Relaxed crystal structures

CaVHO2 (P4/mmm), relaxed in HSE06:
{"group": "P4/mmm", "cell": {"a": 3.88, "c": 3.496}, "sites": [["Ca", "1a", 0, 0, 0], ["V", "1d", 0.5, 0.5, 0.5], ["O", "2e", 0, 0.5, 0.5], ["H", "1c", 0.5, 0.5, 0]]}

MgVHO2 (P4/mmm), relaxed in r2SCAN:
{"group": "P4/mmm", "cell": {"a": 3.834, "c": 3.31}, "sites": [["Mg", "1a", 0, 0, 0], ["V", "1d", 0.5, 0.5, 0.5], ["O", "2e", 0, 0.5, 0.5], ["H", "1c", 0.5, 0.5, 0]]}

VHO (P4/mmm), relaxed in r2SCAN:
{"group": "P4/mmm", "cell": {"a": 2.812, "c": 3.565}, "sites": [["V", "1a", 0, 0, 0], ["O", "1b", 0, 0, 0.5], ["H", "1c", 0.5, 0.5, 0]]}

K2V2As2O (I4/mmm), relaxed in r2SCAN:
{"group": "I4/mmm", "cell": {"a": 4.097, "c": 17.047}, "sites": [["K", "4e", 0, 0, 0.3248], ["V", "4c", 0, 0.5, 0], ["As", "4e", 0, 0, 0.0992], ["O", "2b", 0.5, 0.5, 0]]}
